Relaxed structures from a DFT study of interstitial H in amorphous In-Ga-Zn oxide (In:Ga:Zn = 1:4:1)

They can include metastable forms and reference structures, such as a clean host or a free molecule. Learned potentials proposed many of the starting structures, and made any amorphous part.

A periodic cell (Ga48HIn12O102Zn12, charge +1), relaxed in HSE06:
175
Lattice="12.9088 0 0 0 12.9088 0 0 0 12.9088" pbc="T T T"
In 2.679 10.09 0.069
O 8.155 1.238 0.15
In 1.286 0.126 0.274
O 10.819 9.317 0.307
Ga 7.254 4.124 0.537
O 6.804 5.997 0.525
O 4.96 10.751 0.498
O 12.5 1.252 0.68
O 0.127 3.69 0.912
Zn 10.905 0.145 1
Ga 0.848 5.375 1.097
Ga 6.422 9.517 1.149
O 12.812 11.478 1.134
Ga 4.548 12.468 1.089
O 10.167 2.103 1.199
Ga 8.759 6.632 1.214
O 7.917 10.655 1.182
O 4.194 6.678 1.396
O 2.755 12.235 1.431
O 3.888 2.899 1.516
In 11.807 7.917 1.521
O 8.776 4.819 1.639
O 6.975 2.809 1.85
Ga 11.8 2.691 1.963
O 7.588 7.886 2.016
O 2.29 9.594 2.011
Ga 8.542 1.74 2.054
O 0.532 6.848 2.126
Ga 5.93 6.926 2.08
O 10.134 7.136 2.379
O 5.337 8.795 2.505
Ga 0.728 10.548 2.539
O 4.845 0.346 2.717
O 9.331 12.836 2.696
Ga 2.598 3.105 2.809
O 1.76 4.711 2.786
Ga 8.441 11.137 2.941
Zn 3.522 5.728 3.004
In 5.392 2.411 3.058
O 11.372 4.131 3.076
Ga 3.582 8.978 3.128
O 12.644 9.121 3.096
Ga 9.545 4.392 3.264
O 11.896 1.361 3.442
O 1.846 1.554 3.366
O 5.525 5.918 3.541
Zn 2.901 12.784 3.475
O 8.984 2.627 3.675
O 2.801 7.408 3.775
Ga 0.813 7.728 3.823
O 9.42 9.973 3.902
O 6.857 11.136 3.855
O 1.343 11.6 3.88
In 8.999 7.891 3.982
Ga 10.62 0.195 4.111
O 3.968 3.635 4.053
Zn 0.026 4.715 4.119
O 8.859 5.664 4.434
Zn 5.732 12.55 4.353
Zn 6.083 9.452 4.457
O 4.155 10.097 4.453
Ga 0.451 1.569 4.573
O 11.491 11.58 4.589
O 6.348 1.47 4.712
O 12.728 6.469 4.785
O 7.156 7.93 5.001
Ga 5.998 6.486 5.235
O 0.489 3.231 5.308
O 3.985 12.734 5.332
Ga 0.356 11.429 5.444
In 8.157 1.919 5.511
O 10.425 8.286 5.529
O 1.383 8.528 5.459
Ga 10.61 10.146 5.525
O 9.746 0.601 5.66
Ga 3.911 4.285 5.838
Ga 2.86 7.418 5.78
O 4.691 7.645 5.874
Ga 3.532 11.015 5.927
O 0.443 0.358 5.971
O 2.623 5.596 6.15
Ga 11.651 7.088 6.097
O 5.61 4.906 6.202
Ga 8.905 5.313 6.223
O 8.244 3.632 6.545
O 12.35 10.197 6.524
Zn 4.34 1.278 6.628
O 1.863 10.977 6.611
O 3.095 2.87 6.672
O 10.604 5.684 6.694
Ga 1.343 3.396 6.947
O 9.548 10.87 6.939
Ga 1.009 9.359 7.235
O 4.731 10.365 7.17
Ga 9.968 12.632 7.348
O 7.657 5.993 7.42
Zn 5.117 8.493 7.511
O 5.79 2.397 7.575
Ga 6.696 4.075 7.652
O 12.473 7.582 7.736
O 2.438 8.064 7.653
Ga 0.376 0.391 7.818
O 0.367 4.699 7.789
O 8.643 0.977 7.981
Zn 11.363 4.747 8.132
O 0.844 2.134 8.246
In 1.495 6.314 8.197
O 11.546 0.026 8.271
O 4.478 0.213 8.372
O 10.975 2.948 8.605
O 6.959 8.621 8.638
Ga 5.089 11.421 8.624
O 9.474 8.106 8.746
O 6.939 11.444 8.708
In 8.648 10.07 8.76
Ga 7.981 7.003 8.876
Ga 9.292 2.407 9.023
Ga 11.189 7.514 9.072
O 4.656 7.557 9.145
Ga 5.2 1.743 9.187
O 8.057 3.693 9.159
O 1.341 9.768 9.206
O 1.488 12.707 9.157
O 5.749 4.545 9.259
O 2.865 5.137 9.28
H 6.344 8.699 9.383
Ga 7.835 12.875 9.421
Ga 12.528 2.694 9.531
O 9.397 11.859 9.505
Ga 4.503 5.792 9.627
O 10.901 5.812 9.702
In 3.041 8.707 9.802
O 4.49 10.372 10.031
O 6.682 1.194 10.224
Zn 2.232 1.251 10.194
Ga 1.091 11.261 10.189
O 3.867 2.249 10.316
O 1.309 7.077 10.271
O 7.431 6.278 10.49
In 11.006 12.79 10.451
O 9.47 1.416 10.614
Ga 7.089 4.269 10.618
O 0.38 3.826 10.75
O 11.523 8.347 10.675
O 12.507 1.318 10.773
Zn 1.724 5.122 10.834
O 12.316 11.255 10.939
O 8.808 9.679 11.138
O 4.774 6.153 11.463
Ga 0.19 7.748 11.531
Zn 5.684 10.459 11.502
O 7.16 11.845 11.61
In 10.752 5.313 11.702
O 2.054 11.623 11.742
Ga 10.007 8.496 11.756
Ga 6.404 6.961 11.865
O 3.233 8.436 11.917
Ga 6.749 0.715 12.032
O 11.067 3.342 11.961
O 8.493 4.01 11.973
O 1.945 1.842 12.149
O 6.002 3.559 12.069
Ga 9.482 2.411 12.22
Ga 0.005 2.643 12.21
In 4.07 2.607 12.373
O 9.484 6.864 12.416
O 6.331 8.714 12.364
Ga 8.664 11.073 12.368
O 10.288 11.951 12.492
O 0.58 9.182 12.608
Ga 12.103 10.507 12.601
O 5.058 0.735 12.699
O 2.169 5.499 12.692
O 12.339 6.427 12.665
Ga 3.499 6.761 12.655

A periodic cell (Ga48HIn12O102Zn12, charge +1), relaxed in r2SCAN:
175
Lattice="12.9088 0 0 0 12.9088 0 0 0 12.9088" pbc="T T T"
In 2.566 10.022 0.032
O 8.165 1.405 0.22
In 1.306 0.121 0.291
O 10.77 9.338 0.341
O 5.062 10.856 0.386
Ga 7.333 4.065 0.582
O 6.804 5.896 0.626
O 12.533 1.263 0.704
O 0.183 3.689 0.952
Ga 6.513 9.453 1.007
Zn 10.939 0.174 1.056
Ga 0.837 5.403 1.128
O 7.894 10.715 1.113
Ga 4.555 12.59 1.09
Ga 8.786 6.62 1.237
O 12.82 11.484 1.157
O 10.216 2.13 1.259
O 4.192 6.651 1.448
O 2.801 12.229 1.449
O 3.901 2.94 1.532
In 11.831 7.96 1.536
O 8.875 4.798 1.646
O 7.577 7.924 1.926
Ga 11.845 2.714 2.005
O 7.004 2.862 1.969
O 2.29 9.608 2.015
Ga 8.583 1.78 2.133
O 0.593 6.914 2.131
Ga 5.92 6.958 2.125
O 10.146 7.159 2.389
O 5.337 8.88 2.381
Ga 0.724 10.566 2.573
O 4.876 0.394 2.736
O 9.346 12.862 2.7
Ga 2.584 3.141 2.801
O 1.747 4.752 2.833
Ga 8.44 11.165 2.897
In 5.393 2.468 3.132
O 11.412 4.162 3.116
Zn 3.538 5.731 3.091
Ga 3.611 9.005 3.107
O 12.648 9.143 3.154
Ga 9.581 4.394 3.322
O 1.873 1.566 3.361
O 11.918 1.367 3.46
Zn 2.93 12.795 3.497
O 5.535 6.013 3.628
O 9.026 2.631 3.769
O 2.859 7.449 3.827
O 9.437 10.002 3.849
O 6.867 11.181 3.833
Ga 0.847 7.748 3.86
O 1.375 11.621 3.895
In 9.021 7.925 3.989
Ga 10.622 0.223 4.149
O 3.947 3.716 4.067
Zn 0.062 4.735 4.162
O 8.87 5.71 4.439
Zn 6.105 9.509 4.445
Zn 5.753 12.577 4.38
O 4.186 10.096 4.465
Ga 0.479 1.575 4.579
O 11.519 11.597 4.561
O 6.327 1.493 4.79
O 12.729 6.494 4.8
O 7.163 8.001 4.976
O 0.507 3.236 5.324
Ga 6.023 6.554 5.339
O 3.991 12.742 5.336
O 10.428 8.324 5.537
O 1.404 8.548 5.502
Ga 10.616 10.187 5.511
Ga 0.372 11.45 5.456
In 8.152 1.892 5.642
O 9.763 0.589 5.711
Ga 2.925 7.492 5.841
Ga 3.89 4.326 5.877
O 0.475 0.375 5.982
Ga 3.554 11.016 5.957
Ga 11.647 7.119 6.112
O 4.748 7.703 6.051
O 5.587 4.941 6.236
Ga 8.885 5.381 6.242
O 2.618 5.66 6.171
O 8.219 3.701 6.527
O 12.341 10.23 6.53
Zn 4.378 1.293 6.618
O 1.874 10.989 6.633
O 3.102 2.886 6.694
O 10.589 5.726 6.727
O 9.511 10.875 6.896
Ga 1.34 3.378 6.974
O 4.755 10.417 7.212
Ga 0.98 9.38 7.262
O 7.594 6.092 7.393
Ga 9.926 12.615 7.438
O 5.794 2.426 7.533
Ga 6.689 4.109 7.642
O 2.439 8.088 7.711
Zn 5.276 8.578 7.666
Ga 0.391 0.39 7.83
O 0.337 4.68 7.792
O 12.474 7.611 7.75
O 8.596 1 7.998
Zn 11.325 4.738 8.144
In 1.46 6.313 8.16
O 11.565 0.034 8.281
O 0.875 2.13 8.289
O 4.429 0.282 8.418
O 10.981 2.933 8.611
In 8.585 10.087 8.704
Ga 5.036 11.484 8.698
O 9.468 8.108 8.763
O 6.947 8.707 8.803
O 6.887 11.51 8.774
Ga 7.906 7.09 8.893
Ga 9.281 2.399 9.026
O 8.131 3.775 9.12
Ga 11.172 7.521 9.092
Ga 5.18 1.844 9.174
O 1.228 9.779 9.214
O 1.518 12.71 9.165
O 5.737 4.488 9.285
O 2.863 5.189 9.273
O 4.685 7.593 9.335
O 9.43 11.882 9.411
Ga 12.531 2.711 9.553
Ga 7.802 12.866 9.629
Ga 4.516 5.774 9.676
O 10.966 5.808 9.73
In 2.914 8.682 9.797
O 4.412 10.333 10.043
Zn 2.232 1.307 10.15
O 6.695 1.421 10.183
Ga 1.068 11.287 10.196
O 3.828 2.363 10.299
O 1.252 7.093 10.281
Zn 5.861 9.134 10.438
In 11.017 12.811 10.447
O 7.422 6.213 10.484
O 9.474 1.434 10.643
Ga 7.141 4.203 10.601
O 11.463 8.367 10.709
O 12.533 1.323 10.791
O 0.438 3.816 10.761
Zn 1.724 5.159 10.834
O 12.303 11.262 10.957
O 8.739 9.764 11.166
O 4.772 5.982 11.547
O 7.382 12.234 11.487
Ga 0.116 7.735 11.55
In 10.673 5.321 11.724
O 2.054 11.614 11.747
Ga 9.932 8.558 11.776
Ga 6.436 6.75 11.936
O 3.24 8.38 11.931
Ga 6.751 1.034 12.022
O 11.123 3.355 11.98
O 8.565 4.055 11.972
O 6.119 3.4 12.092
O 1.963 1.842 12.162
Ga 0.049 2.653 12.233
Ga 9.554 2.427 12.263
O 6.306 8.554 12.262
Ga 8.644 11.222 12.328
In 4.025 2.669 12.372
O 9.408 6.904 12.409
H 5.289 11.059 12.368
O 10.336 11.982 12.528
O 0.516 9.174 12.637
Ga 12.028 10.552 12.626
O 5.048 0.791 12.66
O 2.157 5.478 12.709
O 12.298 6.42 12.714
Ga 3.506 6.718 12.697

A periodic cell (Ga48HIn12O102Zn12, charge +1), relaxed in HSE06:
175
Lattice="12.9088 0 0 0 12.9088 0 0 0 12.9088" pbc="T T T"
In 2.532 10.006 0.004
O 8.171 1.412 0.216
In 1.315 0.121 0.283
O 10.799 9.322 0.344
O 5.087 10.87 0.405
Ga 7.329 4.067 0.573
O 6.793 5.893 0.626
O 12.552 1.263 0.714
Zn 10.951 0.18 1.038
O 0.179 3.691 0.951
Ga 6.518 9.45 1.006
Ga 0.836 5.399 1.126
O 7.906 10.702 1.127
O 12.846 11.477 1.136
Ga 4.556 12.585 1.104
O 10.226 2.118 1.247
Ga 8.777 6.625 1.242
O 4.186 6.684 1.426
O 3.907 2.929 1.525
O 2.8 12.268 1.451
O 8.866 4.811 1.649
In 11.817 7.945 1.554
O 7.56 7.919 1.91
Ga 11.846 2.713 2.004
O 7.014 2.862 1.96
O 2.312 9.638 1.99
Ga 8.593 1.784 2.121
Ga 5.91 6.962 2.113
O 0.554 6.885 2.151
O 10.124 7.177 2.4
O 5.34 8.883 2.383
Ga 0.742 10.57 2.558
O 4.876 0.396 2.744
O 9.337 12.867 2.717
Ga 2.609 3.137 2.81
O 1.769 4.746 2.82
Ga 8.442 11.165 2.91
In 5.407 2.459 3.115
O 11.416 4.164 3.104
Zn 3.516 5.764 3.062
Ga 3.613 9.016 3.095
O 12.672 9.143 3.129
Ga 9.592 4.413 3.311
O 1.87 1.584 3.385
O 11.913 1.373 3.467
Zn 2.922 12.813 3.5
O 5.502 6.02 3.61
O 9.047 2.649 3.742
O 2.838 7.474 3.811
O 6.877 11.187 3.85
Ga 0.836 7.75 3.867
O 9.43 9.998 3.864
O 1.368 11.622 3.888
In 9.025 7.924 4.013
O 3.97 3.68 4.069
Ga 10.619 0.227 4.153
Zn 0.057 4.744 4.159
Zn 6.107 9.511 4.427
Zn 5.763 12.594 4.387
O 8.887 5.705 4.453
O 4.182 10.096 4.457
Ga 0.47 1.586 4.586
O 11.509 11.604 4.574
O 6.379 1.5 4.742
O 12.718 6.5 4.806
O 7.154 7.981 4.954
O 0.488 3.243 5.329
Ga 5.998 6.55 5.316
O 4 12.747 5.346
Ga 0.373 11.454 5.45
O 10.434 8.326 5.541
O 1.399 8.535 5.509
Ga 10.618 10.188 5.519
In 8.178 1.927 5.581
O 9.757 0.607 5.712
Ga 2.919 7.486 5.835
Ga 3.894 4.318 5.863
Ga 3.564 11.018 5.946
O 0.47 0.376 5.984
O 4.739 7.701 6.042
Ga 11.639 7.111 6.125
O 5.589 4.94 6.224
O 2.632 5.658 6.151
Ga 8.882 5.369 6.253
O 8.208 3.69 6.533
O 12.351 10.233 6.523
O 1.883 10.983 6.61
Zn 4.319 1.289 6.658
O 3.077 2.898 6.686
O 10.582 5.721 6.738
O 9.516 10.88 6.902
Ga 1.322 3.392 6.974
Ga 0.99 9.388 7.25
O 4.764 10.419 7.198
O 7.607 6.075 7.412
Ga 9.918 12.62 7.433
O 5.757 2.432 7.551
Ga 6.675 4.099 7.646
O 2.43 8.083 7.708
Zn 5.276 8.577 7.657
Ga 0.37 0.406 7.828
O 0.343 4.708 7.782
O 12.458 7.608 7.757
O 8.605 0.971 8.036
Zn 11.335 4.747 8.16
In 1.459 6.325 8.17
O 11.549 0.04 8.283
O 0.836 2.145 8.279
O 4.434 0.266 8.433
O 10.963 2.95 8.643
In 8.588 10.077 8.693
Ga 5.048 11.471 8.688
O 9.463 8.109 8.768
O 6.952 8.702 8.8
O 6.896 11.492 8.781
Ga 7.905 7.087 8.898
Ga 9.272 2.384 9.043
O 8.101 3.737 9.13
Ga 11.165 7.525 9.097
Ga 5.196 1.815 9.191
O 1.253 9.798 9.199
O 1.495 12.731 9.164
O 5.743 4.526 9.279
O 2.856 5.209 9.281
O 4.674 7.601 9.322
O 9.436 11.845 9.433
Ga 12.508 2.69 9.571
Ga 7.819 12.838 9.634
Ga 4.51 5.788 9.671
O 10.966 5.817 9.746
In 2.917 8.69 9.783
O 4.414 10.328 10.023
Zn 2.236 1.31 10.166
O 6.7 1.379 10.199
Ga 1.069 11.296 10.187
O 3.85 2.34 10.316
O 1.239 7.098 10.275
Zn 5.859 9.132 10.434
In 11.013 12.791 10.445
O 7.427 6.22 10.496
Ga 7.132 4.218 10.603
O 9.489 1.422 10.655
O 11.46 8.366 10.711
O 12.511 1.313 10.808
O 0.448 3.788 10.759
Zn 1.703 5.162 10.832
O 12.309 11.259 10.952
O 8.745 9.737 11.198
O 4.766 6.008 11.535
Ga 0.107 7.727 11.549
O 7.408 12.204 11.497
In 10.678 5.324 11.729
O 2.05 11.611 11.744
Ga 9.944 8.543 11.791
Ga 6.431 6.752 11.941
O 3.231 8.391 11.907
Ga 6.776 0.982 12.027
O 11.124 3.368 11.988
O 8.562 4.051 11.973
O 6.106 3.438 12.085
O 1.972 1.833 12.162
Ga 0.05 2.648 12.24
Ga 9.556 2.435 12.255
O 6.296 8.553 12.263
Ga 8.664 11.194 12.343
In 4.054 2.64 12.376
O 9.422 6.894 12.426
H 5.309 11.071 12.39
O 10.35 11.961 12.536
O 0.522 9.17 12.617
Ga 12.041 10.545 12.62
O 5.08 0.784 12.684
O 2.138 5.517 12.702
O 12.289 6.426 12.714
Ga 3.5 6.734 12.679

A periodic cell (Ga48HIn12O102Zn12, charge -1), relaxed in r2SCAN:
175
Lattice="12.9088 0 0 0 12.9088 0 0 0 12.9088" pbc="T T T"
In 2.873 10.153 0.014
O 8.125 1.334 0.219
In 1.298 0.148 0.313
O 10.763 9.356 0.343
O 4.878 10.878 0.493
Ga 7.299 4.112 0.563
O 6.808 5.947 0.601
O 12.495 1.265 0.688
O 0.105 3.709 0.929
Ga 6.255 9.721 0.898
Zn 10.927 0.129 1.106
Ga 0.804 5.422 1.102
O 7.872 10.664 1.071
Ga 4.588 12.585 1.143
O 12.821 11.504 1.167
O 10.164 2.107 1.258
Ga 8.918 6.573 1.317
O 3.818 2.991 1.515
O 4.22 6.678 1.454
In 11.89 8.025 1.529
O 2.791 12.373 1.515
O 8.866 4.75 1.663
O 6.952 2.88 1.907
Ga 11.799 2.7 1.991
O 2.377 9.637 1.956
Ga 8.509 1.741 2.102
O 0.65 6.968 2.085
Ga 6.016 6.967 2.122
O 7.742 7.736 2.155
O 5.425 8.835 2.347
O 10.306 7.109 2.44
Ga 0.826 10.577 2.525
O 4.99 0.447 2.747
O 9.349 12.821 2.697
Ga 2.499 3.187 2.793
O 1.613 4.761 2.811
Ga 8.411 11.126 2.865
Ga 3.668 8.956 3.049
In 5.309 2.578 3.067
Zn 3.561 5.737 3.066
O 12.72 9.183 3.148
O 11.324 4.079 3.164
O 11.912 1.335 3.432
O 1.879 1.598 3.407
Ga 9.483 4.276 3.359
Zn 2.984 12.842 3.53
O 5.577 6.032 3.624
O 6.769 11.187 3.65
O 8.876 2.52 3.778
O 2.871 7.433 3.811
Ga 0.868 7.741 3.84
O 9.404 9.99 3.858
O 1.396 11.636 3.882
O 3.845 3.907 3.997
In 9.008 7.883 3.974
Zn 12.893 4.718 4.147
Ga 10.586 0.245 4.184
O 8.83 5.644 4.448
Zn 6.15 9.537 4.425
O 4.198 9.999 4.453
Zn 5.908 12.732 4.461
Ga 0.449 1.57 4.58
O 11.5 11.605 4.564
O 12.731 6.491 4.774
O 5.916 1.874 4.898
O 7.177 8.037 5.066
O 0.461 3.23 5.336
Ga 6.043 6.567 5.33
O 4.024 12.705 5.284
Ga 0.375 11.438 5.42
O 10.427 8.313 5.523
O 1.409 8.533 5.489
Ga 10.61 10.18 5.481
In 7.946 1.72 5.715
H 7.281 12.875 5.654
O 9.906 0.741 5.784
Ga 3.897 4.369 5.844
Ga 2.933 7.499 5.83
Ga 3.584 10.999 5.896
O 0.484 0.359 5.977
Ga 11.638 7.099 6.088
O 4.743 7.662 6.075
O 5.597 4.953 6.238
Ga 8.894 5.27 6.239
O 2.603 5.675 6.199
Zn 4.525 1.387 6.459
O 8.216 3.595 6.529
O 12.358 10.214 6.507
O 3.125 2.905 6.633
O 1.902 10.977 6.599
O 10.612 5.66 6.666
O 9.539 10.898 6.879
Ga 1.364 3.37 6.95
O 4.799 10.4 7.147
Ga 1.006 9.391 7.241
O 7.65 6.027 7.421
Ga 9.978 12.645 7.405
O 5.849 2.432 7.604
Ga 6.706 4.111 7.651
O 12.465 7.566 7.735
O 2.427 8.094 7.706
Zn 5.3 8.575 7.657
Ga 0.422 0.37 7.824
O 0.357 4.647 7.818
O 8.624 0.956 8.07
Zn 11.334 4.723 8.122
In 1.471 6.302 8.15
O 11.602 0.011 8.3
O 4.464 0.269 8.314
O 0.904 2.117 8.272
O 10.985 2.924 8.623
Ga 5.05 11.48 8.623
O 9.49 8.091 8.718
In 8.62 10.071 8.665
O 6.968 8.698 8.808
O 6.9 11.462 8.793
Ga 7.922 7.079 8.894
Ga 9.286 2.389 9.051
Ga 11.184 7.501 9.089
Ga 5.185 1.766 9.173
O 8.132 3.758 9.155
O 1.229 9.781 9.211
O 1.543 12.694 9.168
O 5.76 4.559 9.277
O 2.866 5.181 9.288
O 4.681 7.604 9.299
O 9.466 11.826 9.435
Ga 12.559 2.715 9.526
Ga 7.84 12.824 9.625
Ga 4.513 5.806 9.671
O 10.938 5.786 9.708
In 2.926 8.682 9.785
O 4.388 10.335 9.96
Zn 2.222 1.283 10.183
O 6.681 1.344 10.217
Ga 1.089 11.278 10.213
O 3.837 2.307 10.293
O 1.255 7.09 10.27
Zn 5.912 9.276 10.445
O 7.458 6.247 10.514
In 11.03 12.803 10.454
Ga 7.123 4.236 10.611
O 9.48 1.407 10.663
O 11.478 8.329 10.712
O 12.557 1.327 10.769
O 0.397 3.848 10.76
Zn 1.723 5.162 10.844
O 12.321 11.257 10.96
O 8.764 9.69 11.152
O 4.765 6.057 11.534
O 7.431 12.142 11.462
Ga 0.159 7.757 11.563
In 10.726 5.298 11.712
Ga 9.959 8.51 11.797
O 2.051 11.647 11.768
Ga 6.429 6.817 11.931
O 3.197 8.393 11.923
Ga 6.736 0.865 12.027
O 11.088 3.322 11.968
O 8.538 4.024 11.985
O 6.051 3.528 12.076
O 1.946 1.872 12.161
Ga 0.018 2.653 12.221
Ga 9.512 2.4 12.279
O 6.286 8.622 12.259
Ga 8.687 11.142 12.32
In 4.043 2.678 12.36
O 9.477 6.857 12.461
O 10.348 11.967 12.533
Ga 12.067 10.546 12.633
O 5.05 0.821 12.705
O 2.171 5.474 12.714
O 12.345 6.397 12.691
Ga 3.501 6.744 12.714
O 0.512 9.172 12.675

A periodic cell (Ga48HIn12O102Zn12, charge -1), relaxed in HSE06:
175
Lattice="12.9088 0 0 0 12.9088 0 0 0 12.9088" pbc="T T T"
O 8.123 1.34 0.219
In 1.295 0.15 0.3
O 10.832 9.325 0.35
O 4.838 10.871 0.491
Ga 7.28 4.105 0.558
O 6.814 5.949 0.6
O 12.502 1.268 0.694
O 0.098 3.716 0.926
Ga 6.23 9.733 0.879
Zn 10.92 0.139 1.086
Ga 0.818 5.42 1.096
O 7.85 10.663 1.088
Ga 4.562 12.579 1.137
O 12.848 11.499 1.154
O 10.165 2.098 1.252
Ga 8.909 6.551 1.322
O 4.227 6.69 1.44
O 3.809 2.972 1.511
O 2.772 12.415 1.522
In 11.871 7.997 1.572
O 8.851 4.737 1.671
O 6.942 2.874 1.903
O 2.392 9.658 1.944
Ga 11.795 2.7 1.986
Ga 8.508 1.746 2.092
O 0.632 6.953 2.094
Ga 6.016 6.974 2.118
O 7.745 7.713 2.167
O 5.429 8.843 2.338
O 10.287 7.094 2.456
Ga 0.838 10.579 2.517
O 4.989 0.439 2.731
O 9.338 12.822 2.707
Ga 2.508 3.188 2.801
O 1.622 4.757 2.801
Ga 8.404 11.125 2.877
Ga 3.673 8.962 3.036
In 5.302 2.558 3.05
Zn 3.562 5.748 3.054
O 12.741 9.179 3.133
O 11.319 4.072 3.161
O 11.909 1.339 3.434
O 1.874 1.619 3.439
Ga 9.482 4.282 3.358
Zn 2.965 12.857 3.532
O 5.563 6.05 3.617
O 6.793 11.198 3.707
O 8.867 2.529 3.763
O 2.865 7.446 3.797
Ga 0.871 7.74 3.845
O 9.4 9.979 3.854
O 1.385 11.633 3.881
O 3.859 3.908 3.986
In 8.998 7.879 3.981
Zn 12.885 4.724 4.144
Ga 10.585 0.243 4.178
Zn 6.146 9.54 4.436
O 4.194 9.994 4.447
O 8.835 5.633 4.462
Zn 5.889 12.741 4.453
Ga 0.434 1.578 4.59
O 11.489 11.605 4.571
O 12.722 6.5 4.773
O 5.906 1.875 4.882
O 7.174 8.026 5.065
O 0.442 3.235 5.343
Ga 6.03 6.567 5.319
O 4.017 12.705 5.281
Ga 0.372 11.439 5.418
O 10.424 8.313 5.517
O 1.414 8.524 5.49
Ga 10.607 10.177 5.478
H 7.322 0.015 5.674
In 7.952 1.746 5.661
O 9.915 0.762 5.775
Ga 3.9 4.371 5.834
Ga 2.935 7.5 5.824
Ga 3.586 11 5.886
O 0.467 0.357 5.981
Ga 11.629 7.096 6.092
O 4.741 7.666 6.069
O 5.598 4.96 6.234
Ga 8.894 5.258 6.249
O 2.617 5.683 6.191
Zn 4.519 1.393 6.463
O 8.201 3.586 6.53
O 12.364 10.211 6.497
O 3.108 2.917 6.616
O 1.906 10.971 6.582
O 10.608 5.657 6.671
Ga 1.353 3.376 6.949
O 9.546 10.91 6.879
O 4.81 10.406 7.128
Ga 1.013 9.395 7.231
O 7.67 6.012 7.443
Ga 9.976 12.662 7.378
O 5.815 2.45 7.622
Ga 6.7 4.109 7.659
O 12.456 7.566 7.733
O 2.42 8.095 7.703
Zn 5.302 8.579 7.652
Ga 0.397 0.384 7.826
O 0.371 4.67 7.809
O 8.646 0.925 8.106
Zn 11.352 4.734 8.13
In 1.485 6.309 8.149
O 11.581 0.014 8.303
O 4.477 0.257 8.312
O 0.868 2.129 8.264
O 10.97 2.946 8.65
In 8.622 10.068 8.64
Ga 5.061 11.472 8.609
O 9.495 8.102 8.726
O 6.979 8.694 8.801
O 6.908 11.445 8.794
Ga 7.933 7.08 8.901
Ga 9.282 2.374 9.069
Ga 11.189 7.515 9.093
Ga 5.196 1.74 9.182
O 8.106 3.721 9.165
O 1.249 9.797 9.201
O 1.517 12.71 9.165
O 5.772 4.593 9.277
O 2.868 5.198 9.296
O 4.674 7.612 9.289
Ga 12.539 2.699 9.541
O 9.461 11.779 9.482
Ga 7.852 12.793 9.637
Ga 4.514 5.819 9.672
O 10.948 5.803 9.714
In 2.926 8.687 9.773
O 4.391 10.328 9.933
Zn 2.229 1.274 10.194
O 6.684 1.303 10.225
Ga 1.09 11.285 10.209
O 3.854 2.279 10.308
O 1.252 7.097 10.257
Zn 5.906 9.267 10.433
O 7.472 6.256 10.524
In 11.019 12.784 10.453
Ga 7.117 4.245 10.615
O 9.496 1.402 10.681
O 11.488 8.33 10.719
O 12.527 1.324 10.783
O 0.389 3.837 10.76
Zn 1.705 5.167 10.839
O 12.328 11.269 10.963
O 8.768 9.651 11.215
O 4.777 6.076 11.526
O 7.442 12.12 11.479
Ga 0.177 7.773 11.559
In 10.778 5.315 11.708
Ga 9.985 8.493 11.823
O 2.059 11.659 11.76
Ga 6.438 6.82 11.934
O 3.209 8.391 11.901
Ga 6.748 0.835 12.033
O 11.08 3.346 11.987
O 8.511 4.011 11.99
O 6.026 3.547 12.075
O 1.942 1.867 12.157
Ga 0.011 2.653 12.226
Ga 9.506 2.416 12.276
O 6.273 8.622 12.256
Ga 8.693 11.119 12.336
In 4.056 2.65 12.364
O 9.517 6.837 12.484
O 10.353 11.937 12.548
O 0.579 9.209 12.614
Ga 12.1 10.539 12.63
O 5.065 0.811 12.713
O 2.173 5.493 12.707
O 12.371 6.415 12.685
Ga 3.512 6.749 12.701
In 2.833 10.131 12.896
